Relaxed surfaces of UAl2Si2 (Cmmm)

Miller indices refer to the conventional cell with roughly a = 4.2 Å, b = 19.7 Å, c = 4.2 Å. A slab's termination, or an adsorbate's site, needn't be the most stable one. Unless it was free, the lattice is the bulk crystal's, which may come from another functional.

A (010) slab with Cl added as an adsorbate (8 Al, 1 Cl, 8 Si and 4 U atoms), relaxed in RPBE with the first 12 atoms held:
21
Lattice="6.1694 0 0 -0.1681 6.1671 0 0 0 23.7353" pbc="T T F"
Si 1.499 1.541 6.701
Si 4.587 1.543 6.671
Si 1.418 4.627 6.671
Si 4.5 4.624 6.701
U 3.086 0.002 8.425
U -0.082 3.085 8.425
Al 0 0 8.549
Al 3.001 3.084 8.549
Al 1.501 1.542 10.618
Al 4.585 1.542 10.618
Al 1.417 4.626 10.618
Al 4.501 4.626 10.618
Al 0.024 0.024 12.679
Al 2.978 3.06 12.681
U 6.055 3.114 12.816
U 2.948 6.138 12.816
Si 1.5 1.541 14.476
Si 4.587 1.541 14.535
Si 1.415 4.627 14.535
Si 4.503 4.627 14.732
Cl 4.501 4.626 16.843

A (010) slab (8 Al, 8 Si and 4 U atoms), relaxed in RPBE with the first 12 atoms held:
20
Lattice="6.1694 0 0 -0.1681 6.1671 0 0 0 23.7353" pbc="T T F"
Si 1.499 1.541 6.701
Si 4.587 1.543 6.671
Si 1.418 4.627 6.671
Si 4.5 4.624 6.701
U 3.086 0.002 8.425
U -0.082 3.085 8.425
Al 0 0 8.549
Al 3.001 3.084 8.549
Al 1.501 1.542 10.618
Al 4.585 1.542 10.618
Al 1.417 4.626 10.618
Al 4.501 4.626 10.618
Al 3.003 3.086 12.679
Al 6 6.166 12.675
U 3.085 0 12.808
U -0.084 3.084 12.808
Si 1.498 1.539 14.529
Si 4.505 4.63 14.528
Si 4.59 1.538 14.559
Si 1.412 4.63 14.559

A (010) slab with OH added as an adsorbate (8 Al, 1 H, 1 O, 8 Si and 4 U atoms), relaxed in RPBE with the first 12 atoms held:
22
Lattice="6.1694 0 0 -0.1681 6.1671 0 0 0 23.7353" pbc="T T F"
Si 1.499 1.541 6.701
Si 4.587 1.543 6.671
Si 1.418 4.627 6.671
Si 4.5 4.624 6.701
U 3.086 0.002 8.425
U -0.082 3.085 8.425
Al 0 0 8.549
Al 3.001 3.084 8.549
Al 1.501 1.542 10.618
Al 4.585 1.542 10.618
Al 1.417 4.626 10.618
Al 4.501 4.626 10.618
Al 0.019 0.018 12.474
Al 2.996 3.083 12.674
U 6.056 3.092 12.828
U 2.932 6.143 12.813
Si 4.973 1.15 14.585
Si 1.238 1.261 14.553
Si 1.023 5.003 14.563
Si 4.713 4.851 14.792
O 4.274 4.516 16.385
H 4.631 3.676 16.721

A (010) slab (8 Al, 8 Si and 4 U atoms), relaxed in RPBE with the first 12 atoms held:
20
Lattice="6.1694 0 0 -0.1681 6.1671 0 0 0 23.7353" pbc="T T F"
Si 1.499 1.541 6.701
Si 4.587 1.543 6.671
Si 1.418 4.627 6.671
Si 4.5 4.624 6.701
U 3.086 0.002 8.425
U -0.082 3.085 8.425
Al 0 0 8.549
Al 3.001 3.084 8.549
Al 1.501 1.542 10.618
Al 4.585 1.542 10.618
Al 1.417 4.626 10.618
Al 4.501 4.626 10.618
Al 0.001 0.001 12.511
Al 3.001 3.084 12.618
U 3.085 0 12.818
U -0.084 3.084 12.818
Si 4.966 1.173 14.601
Si 1.228 1.262 14.574
Si 4.775 4.907 14.575
Si 1.037 4.996 14.601
